Relaxed point defects in ZnMgGa2Al2Te2Se6 (Cmm2)

Each is one defect in a periodic cell, named by the atoms that it adds and removes. Nearby atoms may have rearranged, and its site needn't be the most stable one. Unless it was free, the lattice is the bulk crystal's, which may come from another functional.

One interstitial Al atom (Al9Ga8Mg4Se24Te8Zn4, charge +3), loosely relaxed in r2SCAN+rVV10:
57
Lattice="7.8382 -7.9446 0 -7.8382 -7.9446 0 0 0 -11.6076" pbc="T T T"
Zn 3.916 -11.918 -11.479
Zn -0.002 -7.947 -11.479
Zn 3.915 -3.973 -11.495
Zn 0 0.001 -11.481
Te 1.714 -11.917 -10.089
Te 5.645 -7.96 -10.065
Te -2.195 -7.936 -10.062
Te -1.755 -3.977 -10.05
Te 1.736 -3.976 -10.07
Te -1.772 -11.921 -10.044
Te 2.171 -7.955 -10.038
Te -5.667 -7.938 -10.039
Ga 1.778 -13.9 -8.454
Ga 1.788 -9.939 -8.45
Ga -5.843 -9.949 -8.407
Ga -1.988 -9.93 -8.409
Ga -1.787 -5.974 -8.443
Ga 5.84 -5.968 -8.409
Ga 1.986 -5.947 -8.404
Ga -1.776 -1.976 -8.447
Se 3.917 -9.999 -6.97
Se -3.926 -5.895 -6.97
Se -0.052 -14.107 -6.919
Se -3.912 -10.114 -6.941
Se -0.044 -9.732 -6.917
Se 0.05 -6.159 -6.907
Se 3.919 -5.781 -6.939
Se 0.058 -1.789 -6.91
Mg -0.168 -11.92 -5.648
Mg 0.159 -3.973 -5.632
Mg -3.924 -8.059 -5.458
Mg 3.913 -7.836 -5.458
Al -3.916 -3.975 -5.524
Se 1.986 -11.919 -4.072
Se -6.052 -7.989 -4.077
Se -1.805 -7.985 -4.06
Se 1.786 -7.905 -4.077
Se 6.033 -7.908 -4.06
Se -1.988 -3.974 -4.057
Se -2.115 -11.919 -4.03
Se 2.105 -3.974 -4.009
Al -1.965 -13.884 -2.637
Al -1.966 -9.952 -2.638
Al 1.947 -9.794 -2.629
Al 5.895 -9.795 -2.615
Al -5.89 -6.098 -2.631
Al -1.942 -6.097 -2.616
Al 1.972 -5.948 -2.634
Al 1.971 -2 -2.633
Se 3.919 -9.867 -1.268
Se -3.919 -6.024 -1.268
Se 0.018 -13.805 -1.234
Se 0.016 -10.031 -1.234
Se -3.912 -9.83 -1.211
Se 3.926 -6.061 -1.211
Se -0.004 -5.862 -1.225
Se -0.005 -2.086 -1.225

One interstitial Al atom (Al9Ga8Mg4Se24Te8Zn4, charge +2, atomic moments summing to 0.5 μB), loosely relaxed in r2SCAN+rVV10:
57
Lattice="7.8382 -7.9446 0 -7.8382 -7.9446 0 0 0 -11.6076" pbc="T T T"
Zn 0.018 -7.953 -11.467
Zn -7.822 -7.94 -11.467
Zn -3.912 -3.973 -11.462
Zn 3.918 -3.973 -11.504
Te -1.683 -3.975 -10.165
Te -1.769 -11.92 -10.052
Te 1.734 -11.918 -10.051
Te 5.66 -7.965 -10.112
Te -2.177 -7.928 -10.112
Te 2.187 -7.968 -10.017
Te -5.652 -7.925 -10.018
Te 1.77 -3.974 -10.049
Ga -1.805 -5.935 -8.475
Ga -1.802 -2.015 -8.477
Ga 1.801 -13.897 -8.403
Ga -5.823 -9.942 -8.389
Ga -1.996 -9.905 -8.437
Ga 1.805 -9.94 -8.403
Ga 2.011 -5.951 -8.388
Ga 5.84 -5.988 -8.436
Se -0.067 -14.108 -6.92
Se -3.891 -10.102 -6.928
Se 3.884 -10.015 -6.907
Se -0.064 -9.731 -6.921
Se 0.08 -6.16 -6.929
Se -3.958 -5.879 -6.906
Se 3.944 -5.793 -6.927
Se 0.082 -1.789 -6.93
Mg -0.192 -11.919 -5.666
Mg 0.156 -3.974 -5.671
Al 3.865 -11.92 -5.457
Mg -3.937 -8.043 -5.449
Mg 3.901 -7.852 -5.449
Se -6.065 -7.992 -4.084
Se -1.812 -7.982 -4.053
Se 1.773 -7.902 -4.084
Se 6.026 -7.912 -4.052
Se -1.987 -3.975 -4.055
Se -2.113 -11.919 -4.012
Se 1.933 -11.919 -4.049
Se 2.095 -3.974 -4.032
Al 1.964 -5.945 -2.654
Al 1.962 -2.004 -2.653
Al -1.965 -13.892 -2.627
Al -1.965 -9.945 -2.627
Al 1.935 -9.798 -2.642
Al 5.895 -9.806 -2.612
Al -5.902 -6.096 -2.642
Al -1.943 -6.088 -2.612
Se 3.907 -9.875 -1.284
Se -3.931 -6.016 -1.284
Se 0.018 -13.811 -1.229
Se 0.018 -10.027 -1.228
Se -3.926 -9.832 -1.224
Se 3.912 -6.06 -1.223
Se 0.005 -5.867 -1.228
Se 0.004 -2.082 -1.227

Se in place of one Mg atom (Al8Ga8Mg3Se25Te8Zn4, charge +2), relaxed in r2SCAN+rVV10:
56
Lattice="7.8382 -7.9446 0 -7.8382 -7.9446 0 0 0 -11.6076" pbc="T T T"
Zn -3.915 -11.917 -11.467
Zn 3.893 -11.916 -11.476
Zn -0.003 -7.941 -11.512
Zn -0.004 -0.003 -11.512
Te -2.177 -7.955 -10.067
Te 2.162 -7.953 -10.063
Te -5.679 -7.935 -10.06
Te 5.661 -7.932 -10.065
Te -1.768 -3.972 -10.071
Te 1.728 -3.972 -10.085
Te -1.747 -11.916 -10.004
Te 1.718 -11.915 -10.036
Ga -5.862 -9.942 -8.423
Ga -1.99 -9.917 -8.379
Ga 2.022 -9.927 -8.402
Ga -5.816 -5.959 -8.402
Ga -1.962 -5.954 -8.417
Ga 5.845 -5.969 -8.379
Ga 1.975 -5.948 -8.424
Ga -1.961 -1.989 -8.417
Se 0.01 -6.146 -6.977
Se 0.011 -1.798 -6.977
Se 0.036 -14.222 -6.927
Se -3.926 -10.1 -6.932
Se 3.945 -10.097 -6.932
Se 0.037 -9.608 -6.927
Se -3.893 -5.789 -6.932
Se 3.909 -5.787 -6.932
Mg -3.932 -7.947 -5.561
Mg 3.906 -7.941 -5.561
Mg 0.002 -3.972 -5.578
Se -0.026 -11.918 -5.448
Se 2.087 -11.916 -4.118
Se -6.041 -7.984 -4.095
Se 5.996 -7.954 -4.073
Se -1.842 -7.933 -4.074
Se 1.797 -7.902 -4.096
Se -2.122 -3.972 -4.102
Se 2.098 -3.971 -4.065
Se -2.21 -11.916 -4.034
Al 1.923 -9.815 -2.667
Al -5.916 -6.071 -2.667
Al -1.961 -5.947 -2.695
Al 1.942 -5.942 -2.667
Al -1.962 -1.997 -2.696
Al 1.941 -2 -2.668
Al -1.979 -9.848 -2.64
Al 5.859 -6.039 -2.64
Se -0.01 -13.795 -1.26
Se -0.009 -10.038 -1.26
Se 3.893 -9.879 -1.295
Se -3.945 -6.008 -1.294
Se -0.017 -5.872 -1.253
Se -0.018 -2.071 -1.254
Se -3.933 -9.859 -1.245
Se 3.906 -6.03 -1.245

Se in place of one Mg atom (Al8Ga8Mg3Se25Te8Zn4, charge -2), loosely relaxed in r2SCAN+rVV10:
56
Lattice="7.8382 -7.9446 0 -7.8382 -7.9446 0 0 0 -11.6076" pbc="T T T"
Zn 0.01 -15.801 -11.577
Zn 3.968 -4.025 -11.604
Zn -3.906 -3.969 -11.475
Zn 0.058 -7.842 -11.445
Te -1.76 -11.934 -10.06
Te 1.768 -11.935 -10.074
Te -5.646 -7.964 -10.131
Te 5.694 -7.928 -10.115
Te -1.73 -3.986 -10.051
Te 1.812 -4.019 -10.088
Te -2.124 -7.964 -10.047
Te 2.214 -7.956 -10.046
Ga -5.798 -9.955 -8.456
Ga -1.877 -13.928 -8.389
Ga -1.805 -9.952 -8.358
Ga 1.914 -9.95 -8.377
Ga -5.852 -5.993 -8.43
Ga -1.934 -5.978 -8.395
Ga 2.009 -5.987 -8.392
Ga -1.918 -1.955 -8.441
Se 0.081 -14.252 -7.031
Se -3.854 -10.079 -6.979
Se 3.964 -10.093 -7.004
Se -3.883 -5.824 -6.955
Se 3.945 -5.824 -6.956
Se 0.065 -1.896 -7.004
Se 0.067 -9.993 -6.892
Se 0.023 -6.17 -6.949
Mg 3.942 -7.979 -5.561
Mg -0.078 -4.01 -5.59
Mg -3.864 -7.966 -5.532
Se -1.161 -12.741 -5.069
Se 2.068 -11.814 -4.074
Se 6.008 -8.11 -4.084
Se -5.953 -7.894 -4.06
Se 1.854 -7.939 -4.064
Se -2.134 -3.957 -4.069
Se -1.776 -7.791 -4.019
Se 1.929 -3.95 -4.041
Se -2.665 -11.474 -3.623
Al -1.815 -13.835 -3.02
Al 2.004 -13.753 -2.734
Al -5.874 -9.876 -2.67
Al 2.022 -9.944 -2.677
Al 2.002 -5.96 -2.681
Al -1.935 -5.857 -2.639
Al -1.972 -2.023 -2.645
Al -1.886 -9.623 -2.483
Se -0.002 -13.77 -1.372
Se 4.019 -6.062 -1.388
Se 0.088 -9.904 -1.169
Se 3.95 -9.836 -1.191
Se -3.894 -6.01 -1.245
Se 0.051 -5.817 -1.238
Se 0.012 -2.035 -1.247
Se -3.985 -9.743 -1.14

Se in place of one Mg atom (Al8Ga8Mg3Se25Te8Zn4, charge -4), loosely relaxed in r2SCAN+rVV10:
56
Lattice="7.8382 -7.9446 0 -7.8382 -7.9446 0 0 0 -11.6076" pbc="T T T"
Zn 0.114 -15.753 -11.594
Zn 3.97 -4.042 -11.597
Zn -3.924 -3.98 -11.478
Zn -0.047 -7.892 -11.317
Te 5.781 -8.03 -10.211
Te -5.516 -7.906 -10.177
Te 2.303 -7.835 -10.194
Te -1.712 -4.18 -10.153
Te -1.819 -12.023 -10.092
Te 1.724 -11.87 -10.107
Te 1.804 -3.935 -10.088
Te -1.931 -8.314 -9.649
Ga -1.669 -2.071 -8.622
Ga 2.289 -9.885 -8.502
Ga 5.864 -6.056 -8.494
Ga -5.884 -5.963 -8.481
Ga -5.675 -9.899 -8.434
Ga -1.994 -6.109 -8.41
Ga 1.955 -5.966 -8.429
Ga -1.309 -10.559 -7.516
Se 4.31 -10.24 -7.201
Se 0.018 -14.177 -7.113
Se 0.136 -1.783 -7.081
Se -0.014 -5.981 -6.953
Se 3.882 -5.984 -6.983
Se -3.955 -5.819 -6.966
Se -4.02 -10.142 -6.8
Se 1.083 -9.314 -6.636
Mg 3.439 -8.266 -5.78
Mg -3.989 -7.978 -5.576
Mg -0.072 -3.842 -5.622
Se -1.178 -12.675 -5.123
Se 5.712 -8.098 -4.221
Se 2.047 -11.767 -4.06
Se -6.048 -7.855 -4.067
Se -2.139 -3.928 -4.082
Se -1.88 -7.768 -4.044
Se 1.866 -3.946 -3.976
Se 1.724 -7.872 -3.855
Se -2.704 -11.432 -3.675
Al -1.906 -13.852 -3.11
Al 1.948 -13.72 -2.748
Al 5.79 -9.894 -2.708
Al -5.913 -9.841 -2.684
Al -1.968 -5.836 -2.652
Al 1.931 -9.926 -2.616
Al 1.921 -5.915 -2.563
Al -1.954 -9.593 -2.492
Se -0.076 -13.762 -1.437
Se 4.015 -6.036 -1.435
Se -3.939 -6.001 -1.284
Se -0.054 -1.973 -1.307
Se 3.908 -9.846 -1.197
Se -0.054 -5.844 -1.167
Se -0.022 -9.917 -1.143
Se -4.033 -9.74 -1.147

Se in place of one Mg atom (Al8Ga8Mg3Se25Te8Zn4, charge +1, atomic moments summing to 0.6 μB), loosely relaxed in r2SCAN+rVV10:
56
Lattice="7.8382 -7.9446 0 -7.8382 -7.9446 0 0 0 -11.6076" pbc="T T T"
Zn 0.005 -7.86 -11.477
Zn -3.915 -3.968 -11.493
Zn 3.909 -3.971 -11.471
Zn 0.002 -0.062 -11.486
Te -1.757 -11.906 -10.06
Te 1.737 -11.904 -10.114
Te -5.646 -7.986 -10.104
Te 5.65 -7.968 -10.098
Te -2.182 -7.925 -10.086
Te 2.184 -7.924 -10.073
Te -1.756 -3.968 -10.067
Te 1.73 -3.97 -10.069
Ga -5.839 -5.962 -8.494
Ga -1.937 -13.921 -8.443
Ga -5.852 -9.94 -8.405
Ga -1.928 -9.906 -8.414
Ga 1.964 -9.928 -8.441
Ga 5.875 -9.931 -8.41
Ga -1.961 -5.953 -8.414
Ga 1.996 -5.944 -8.405
Se 0.065 -14.219 -7.091
Se -3.887 -10.094 -6.959
Se 3.915 -10.091 -6.967
Se 0.035 -9.69 -6.998
Se 0.015 -6.152 -6.975
Se -3.922 -5.789 -6.979
Se 3.962 -5.783 -6.96
Se 0.009 -1.833 -6.966
Mg -3.934 -7.938 -5.597
Mg 3.914 -7.938 -5.594
Mg -0.022 -3.991 -5.597
Se -0.099 -12.191 -5.076
Se -6.032 -7.954 -4.1
Se -1.851 -7.915 -4.076
Se 1.806 -7.906 -4.109
Se 5.99 -7.921 -4.07
Se -2.154 -3.96 -4.129
Se 2.086 -3.967 -4.097
Se 2.072 -11.909 -3.984
Se -2.208 -11.872 -3.847
Al 5.866 -9.93 -2.72
Al -1.97 -5.922 -2.709
Al 1.937 -5.936 -2.694
Al 1.932 -1.99 -2.702
Al -1.999 -9.769 -2.57
Al 1.934 -9.791 -2.636
Al -5.89 -6.064 -2.625
Al 5.836 -6.048 -2.575
Se 3.918 -9.856 -1.283
Se -3.906 -6.031 -1.264
Se -0.019 -5.835 -1.283
Se -0.025 -2.088 -1.291
Se -0.006 -13.848 -1.229
Se -0.007 -9.958 -1.228
Se -3.984 -9.833 -1.225
Se 3.857 -6.051 -1.219

Se in place of one Mg atom (Al8Ga8Mg3Se25Te8Zn4, charge -1, atomic moments summing to 0.6 μB), relaxed in r2SCAN+rVV10:
56
Lattice="7.8382 -7.9446 0 -7.8382 -7.9446 0 0 0 -11.6076" pbc="T T T"
Zn 3.959 -4.044 -11.552
Zn 0.02 -15.85 -11.535
Zn -3.911 -3.967 -11.482
Zn 0.064 -7.856 -11.45
Te -1.751 -11.927 -10.051
Te 1.764 -11.902 -10.09
Te -5.628 -7.954 -10.122
Te -2.123 -7.959 -10.064
Te 5.696 -7.934 -10.098
Te -1.732 -3.979 -10.062
Te 1.8 -3.995 -10.066
Te 2.227 -7.921 -10.043
Ga -5.809 -5.953 -8.458
Ga -1.843 -13.928 -8.392
Ga -5.805 -9.93 -8.434
Ga -1.817 -9.932 -8.367
Ga 1.92 -9.919 -8.389
Ga -1.9 -5.98 -8.409
Ga 2.039 -5.95 -8.371
Ga -1.925 -1.967 -8.431
Se 0.14 -14.25 -7.035
Se -3.854 -10.078 -6.973
Se 3.951 -10.1 -7
Se -3.856 -5.806 -6.972
Se 0.051 -1.878 -6.991
Se 0.065 -9.924 -6.914
Se 0.052 -6.157 -6.944
Se 4.012 -5.811 -6.928
Mg 3.923 -7.986 -5.578
Mg -3.888 -7.948 -5.565
Mg -0.074 -3.997 -5.59
Se -0.84 -12.658 -4.999
Se 1.961 -11.9 -4.106
Se 5.993 -8.029 -4.09
Se -5.976 -7.93 -4.073
Se 1.825 -7.944 -4.091
Se -2.166 -3.939 -4.089
Se -1.81 -7.815 -4.033
Se 1.961 -3.962 -4.045
Se -2.568 -11.565 -3.668
Al -1.822 -13.831 -2.907
Al 1.982 -13.858 -2.699
Al 1.939 -9.933 -2.704
Al 5.84 -9.929 -2.672
Al 1.996 -5.975 -2.676
Al -1.944 -5.859 -2.661
Al 1.932 -1.958 -2.67
Al -1.967 -9.624 -2.482
Se 0.013 -13.795 -1.308
Se 3.889 -9.862 -1.257
Se 4.002 -6.078 -1.349
Se -3.898 -6.014 -1.259
Se 0.037 -5.831 -1.254
Se -0.027 -2.046 -1.259
Se 0.029 -9.928 -1.196
Se -4.013 -9.782 -1.146

Se in place of one Zn atom (Al8Ga8Mg4Se25Te8Zn3, charge +4), loosely relaxed in r2SCAN+rVV10:
56
Lattice="7.8382 -7.9446 0 -7.8382 -7.9446 0 0 0 -11.6076" pbc="T T T"
Se 0.001 0.001 -11.573
Zn 3.917 -11.916 -11.519
Zn 3.918 -3.973 -11.519
Te -1.771 -11.931 -10.056
Te 1.749 -11.914 -10.07
Te -5.055 -7.943 -10.133
Te 5.033 -7.943 -10.138
Te -1.772 -3.956 -10.055
Te 1.749 -3.971 -10.07
Te -2.141 -7.945 -9.85
Te 2.135 -7.944 -9.82
Ga -5.77 -9.943 -8.419
Ga 5.777 -9.926 -8.411
Ga 5.779 -5.96 -8.411
Ga -5.769 -5.942 -8.419
Ga -1.957 -10.08 -8.249
Ga 1.984 -10.092 -8.232
Ga -1.957 -5.808 -8.249
Ga 1.985 -5.795 -8.232
Se 0.011 -14.179 -7.112
Se 0.009 -1.707 -7.112
Se -3.929 -10.143 -6.854
Se -3.929 -5.742 -6.854
Se 3.954 -10.145 -6.833
Se 0.008 -9.821 -6.848
Se 0.009 -6.064 -6.849
Se 3.955 -5.741 -6.834
Mg 0.002 -12.076 -5.598
Mg 0.002 -3.81 -5.597
Mg -3.904 -7.943 -5.535
Mg 3.893 -7.943 -5.52
Se -2.058 -11.96 -4.054
Se -6.043 -7.943 -4.091
Se -1.807 -7.944 -4.069
Se 1.783 -7.944 -4.077
Se 6.03 -7.943 -4.07
Se -2.059 -3.927 -4.053
Se 2.052 -11.961 -4.038
Se 2.052 -3.927 -4.037
Al -5.742 -9.887 -2.716
Al -1.942 -9.936 -2.714
Al 1.939 -9.935 -2.712
Al 5.744 -9.894 -2.713
Al -5.743 -6 -2.716
Al -1.942 -5.952 -2.715
Al 1.939 -5.953 -2.712
Al 5.744 -5.992 -2.713
Se 0.007 -13.851 -1.257
Se -3.856 -9.845 -1.251
Se 3.86 -9.842 -1.25
Se -3.857 -6.043 -1.252
Se 0.008 -2.037 -1.258
Se 0 -10.086 -1.241
Se 3.86 -6.047 -1.249
Se 0 -5.802 -1.241
Zn 0.012 -7.944 -0.179

Se in place of one Zn atom (Al8Ga8Mg4Se25Te8Zn3, charge +2), loosely relaxed in r2SCAN+rVV10:
56
Lattice="7.8382 -7.9446 0 -7.8382 -7.9446 0 0 0 -11.6076" pbc="T T T"
Zn -3.918 -11.916 -11.502
Se 7.817 -7.945 -11.533
Zn -3.921 -3.973 -11.503
Te -5.442 -7.945 -10.184
Te 5.386 -7.944 -10.16
Te 1.747 -11.877 -10.053
Te 1.747 -4.011 -10.056
Te -1.77 -11.896 -10.031
Te -2.184 -7.942 -9.995
Te 2.153 -7.943 -9.953
Te -1.774 -3.99 -10.032
Ga 1.986 -13.868 -8.429
Ga 5.859 -9.943 -8.41
Ga 5.856 -5.942 -8.411
Ga 1.988 -2.022 -8.429
Ga -1.96 -9.96 -8.322
Ga 1.986 -9.977 -8.299
Ga -1.962 -5.925 -8.321
Ga 1.983 -5.909 -8.299
Se 0.012 -14.134 -7.027
Se 0.015 -1.752 -7.027
Se -3.951 -10.073 -6.924
Se 3.972 -10.083 -6.895
Se 0.007 -9.783 -6.893
Se 0.005 -6.104 -6.892
Se -3.953 -5.814 -6.926
Se 3.969 -5.804 -6.895
Mg 0 -11.984 -5.57
Mg 0 -3.903 -5.571
Mg -3.999 -7.943 -5.478
Mg 3.994 -7.944 -5.462
Se -2.101 -11.921 -4.097
Se 2.1 -11.918 -4.091
Se -1.847 -7.943 -4.083
Se 1.828 -7.944 -4.097
Se -2.1 -3.966 -4.096
Se 2.099 -3.968 -4.09
Se -6.078 -7.943 -3.954
Se 6.079 -7.944 -3.938
Al -1.961 -9.93 -2.713
Al 1.967 -9.927 -2.715
Al -1.96 -5.956 -2.713
Al 1.967 -5.96 -2.716
Al -1.96 -13.847 -2.642
Al 1.972 -13.849 -2.648
Al -1.961 -2.039 -2.641
Al 1.972 -2.036 -2.648
Se 0.006 -10.028 -1.272
Se -3.893 -9.868 -1.256
Se 3.903 -9.865 -1.254
Se -3.892 -6.022 -1.256
Se 3.903 -6.022 -1.255
Se 0.007 -5.859 -1.271
Se 0.016 -13.456 -1.2
Se 0.016 -2.43 -1.199
Zn 0.004 -7.944 -0.025

Se in place of one Zn atom (Al8Ga8Mg4Se25Te8Zn3, charge +3, atomic moments summing to 0.6 μB), relaxed in r2SCAN+rVV10:
56
Lattice="7.8382 -7.9446 0 -7.8382 -7.9446 0 0 0 -11.6076" pbc="T T T"
Zn 3.918 -11.916 -11.516
Se 7.816 -7.944 -11.486
Zn 3.918 -3.972 -11.516
Te -5.256 -7.943 -10.177
Te 5.24 -7.942 -10.172
Te 1.751 -11.896 -10.06
Te 1.752 -3.991 -10.06
Te -1.774 -11.91 -10.041
Te -1.775 -3.977 -10.04
Te -2.172 -7.944 -9.929
Te 2.121 -7.943 -9.911
Ga -5.811 -9.949 -8.427
Ga 5.831 -9.929 -8.416
Ga 5.832 -5.956 -8.415
Ga -5.811 -5.937 -8.427
Ga -1.96 -10.016 -8.283
Ga 1.977 -10.023 -8.274
Ga -1.961 -5.872 -8.283
Ga 1.977 -5.863 -8.275
Se 0.016 -14.157 -7.065
Se 0.016 -1.73 -7.066
Se -3.942 -10.103 -6.89
Se 3.963 -10.101 -6.881
Se 0.007 -9.796 -6.869
Se 0.007 -6.09 -6.869
Se -3.942 -5.783 -6.89
Se 3.963 -5.786 -6.88
Mg 0.002 -12.024 -5.584
Mg 0.001 -3.862 -5.584
Mg -3.962 -7.943 -5.496
Mg 3.955 -7.944 -5.483
Se -2.085 -11.942 -4.081
Se 2.079 -11.942 -4.067
Se -1.826 -7.944 -4.08
Se 1.808 -7.944 -4.088
Se -2.085 -3.945 -4.08
Se 2.079 -3.945 -4.067
Se -6.07 -7.943 -4.009
Se 6.065 -7.943 -3.992
Al -5.816 -9.936 -2.673
Al -1.955 -9.934 -2.72
Al 1.957 -9.933 -2.718
Al 5.824 -9.942 -2.67
Al -5.817 -5.95 -2.672
Al -1.955 -5.953 -2.72
Al 1.957 -5.954 -2.718
Al 5.825 -5.944 -2.67
Se 0.002 -10.061 -1.265
Se -3.876 -9.857 -1.255
Se 3.885 -9.855 -1.253
Se -3.875 -6.031 -1.256
Se 3.885 -6.033 -1.253
Se 0.002 -5.826 -1.265
Se 0.011 -13.634 -1.205
Se 0.011 -2.253 -1.205
Zn 0.005 -7.944 -0.1

Se in place of one Zn atom (Al8Ga8Mg4Se25Te8Zn3, charge +1, atomic moments summing to 0.6 μB), relaxed in r2SCAN+rVV10:
56
Lattice="7.8382 -7.9446 0 -7.8382 -7.9446 0 0 0 -11.6076" pbc="T T T"
Zn 3.917 -11.915 -11.542
Zn 3.916 -3.974 -11.543
Se 7.739 -7.953 -10.986
Te 1.745 -11.914 -10.07
Te 1.744 -3.971 -10.07
Te -1.776 -11.942 -10.047
Te -5.496 -7.944 -10.016
Te -2.192 -7.942 -10.047
Te 2.111 -7.944 -9.989
Te -1.772 -3.942 -10.048
Te 5.383 -7.944 -9.902
Ga 2.003 -13.836 -8.355
Ga -1.95 -9.959 -8.383
Ga -1.95 -5.925 -8.384
Ga 2.005 -2.051 -8.353
Ga -2.017 -13.831 -8.296
Ga 1.959 -9.979 -8.346
Ga 1.958 -5.907 -8.348
Ga -2.016 -2.055 -8.295
Se 0.014 -14.087 -6.96
Se 0.015 -1.799 -6.959
Se -3.886 -10.102 -6.913
Se 3.882 -10.124 -6.852
Se -0.007 -9.773 -6.932
Se -0.007 -6.112 -6.933
Se -3.887 -5.785 -6.915
Se 3.881 -5.763 -6.853
Mg 0.009 -11.926 -5.537
Mg -3.909 -7.942 -5.525
Mg 3.922 -7.943 -5.491
Mg 0.009 -3.96 -5.537
Se -2.115 -11.898 -4.125
Se 2.136 -11.882 -4.124
Se -6.015 -7.943 -4.09
Se -1.811 -7.943 -4.066
Se 1.808 -7.943 -4.069
Se 6.036 -7.943 -4.055
Se -2.116 -3.99 -4.125
Se 2.136 -4.005 -4.125
Al -1.924 -13.87 -2.709
Al 1.97 -13.871 -2.735
Al -1.955 -9.939 -2.706
Al 1.987 -9.931 -2.699
Al 1.986 -5.955 -2.699
Al -1.956 -5.948 -2.705
Al -1.926 -2.017 -2.71
Al 1.972 -2.016 -2.737
Se 0.04 -13.571 -1.374
Se 0.041 -2.32 -1.376
Se 0.014 -10.036 -1.268
Se -3.911 -9.855 -1.286
Se 3.947 -9.845 -1.272
Se -3.912 -6.032 -1.285
Se 3.947 -6.043 -1.272
Se 0.013 -5.852 -1.268
Zn -0.006 -7.944 -0.04

Se in place of one Ga atom (Al8Ga7Mg4Se25Te8Zn4, charge +3), loosely relaxed in r2SCAN+rVV10:
56
Lattice="7.8382 -7.9446 0 -7.8382 -7.9446 0 0 0 -11.6076" pbc="T T T"
Zn 7.758 -7.906 -11.592
Zn -0.011 -7.938 -11.547
Te 2.009 -11.876 -10.175
Te -5.692 -7.983 -10.107
Te -2.175 -7.914 -10.058
Te 2.137 -7.911 -10.059
Te -1.882 -11.949 -10.033
Te 5.661 -7.983 -10.037
Te -1.422 -3.971 -9.87
Te 1.354 -3.963 -9.944
Ga -1.958 -9.924 -8.419
Ga 2.025 -9.907 -8.395
Se -5.873 -5.951 -8.361
Ga 5.738 -5.978 -8.36
Ga -5.937 -9.862 -8.262
Ga -1.791 -6.105 -8.266
Ga 1.859 -6.056 -8.279
Ga 5.995 -9.801 -8.24
Se -3.916 -10.103 -6.957
Se 0.034 -9.84 -7.004
Se 3.969 -10.099 -6.932
Se -3.747 -5.752 -6.856
Se 3.811 -5.745 -6.91
Se -0.255 -14.128 -6.793
Se 0.047 -1.747 -6.753
Se 0.032 -6.247 -6.734
Mg -0.062 -11.916 -5.503
Mg -3.913 -7.98 -5.501
Mg 3.883 -7.924 -5.534
Mg 0.014 -3.992 -5.48
Se 2.074 -11.916 -4.07
Se -1.807 -7.974 -4.064
Se 1.797 -7.96 -4.066
Se -6.03 -7.94 -4.076
Se 6.001 -7.915 -4.096
Se -2.127 -3.974 -4.093
Se -2.156 -11.885 -4.035
Se 2.109 -3.971 -4.034
Al -1.958 -13.892 -2.7
Al 1.937 -13.901 -2.705
Al 1.923 -9.935 -2.692
Al 5.88 -9.908 -2.737
Al -1.929 -5.971 -2.729
Al 1.94 -5.971 -2.692
Al 1.928 -1.98 -2.69
Al -1.954 -9.917 -2.648
Se -0.004 -13.777 -1.26
Se 3.935 -9.782 -1.283
Se -3.886 -6.13 -1.3
Se 3.908 -6.126 -1.258
Se -0.008 -5.862 -1.262
Se -0.027 -2.063 -1.268
Se 0.001 -10.032 -1.212
Se -3.966 -9.779 -1.214
Zn -3.839 -3.992 -0.288
Zn -3.721 -11.935 -0.241

Se in place of one Ga atom (Al8Ga7Mg4Se25Te8Zn4, charge +1), relaxed in r2SCAN+rVV10:
56
Lattice="7.8382 -7.9446 0 -7.8382 -7.9446 0 0 0 -11.6076" pbc="T T T"
Zn 7.784 -7.904 -11.554
Zn -3.866 -4.009 -11.575
Zn -0.001 -7.942 -11.524
Zn 3.93 -3.994 -11.492
Te 1.755 -11.916 -10.144
Te -5.641 -7.955 -10.138
Te -2.159 -7.953 -10.054
Te 2.149 -7.965 -10.06
Te 1.739 -3.964 -10.088
Te -1.762 -11.941 -10.012
Te 5.672 -7.924 -10.049
Te -1.771 -3.973 -10.05
Ga -5.838 -9.958 -8.396
Ga -1.928 -9.931 -8.389
Ga 1.978 -9.939 -8.382
Ga -1.872 -5.973 -8.408
Ga 1.946 -5.958 -8.411
Ga -1.935 -1.97 -8.407
Se -5.882 -5.973 -8.348
Ga 5.787 -5.956 -8.338
Se 3.944 -10.102 -6.954
Se 0.041 -1.814 -6.968
Se -3.891 -10.081 -6.946
Se 0.03 -9.787 -6.94
Se 0.03 -6.133 -6.927
Se 3.837 -5.779 -6.914
Se -3.746 -5.766 -6.848
Se -0.253 -14.118 -6.731
Mg 3.886 -7.947 -5.554
Mg 0.024 -3.963 -5.56
Mg -0.064 -11.894 -5.493
Mg -3.893 -7.974 -5.503
Se 2.069 -11.91 -4.068
Se -6.016 -7.955 -4.076
Se 1.814 -7.947 -4.053
Se 5.977 -7.94 -4.06
Se -2.081 -3.975 -4.082
Se -2.148 -11.882 -4.021
Se -1.812 -7.968 -4.022
Se 2.083 -3.969 -4.037
Al 1.955 -13.904 -2.704
Al 1.958 -9.931 -2.674
Al 5.868 -9.929 -2.685
Al -1.932 -5.956 -2.684
Al 1.965 -5.962 -2.664
Al 5.856 -5.95 -2.679
Al 1.946 -1.986 -2.666
Al -1.973 -9.927 -2.611
Se -0.001 -13.793 -1.278
Se -3.911 -6.064 -1.289
Se 0.018 -10.033 -1.215
Se 3.919 -9.854 -1.248
Se -3.952 -9.843 -1.199
Se 3.921 -6.057 -1.234
Se 0.01 -5.865 -1.239
Se -0.013 -2.054 -1.245
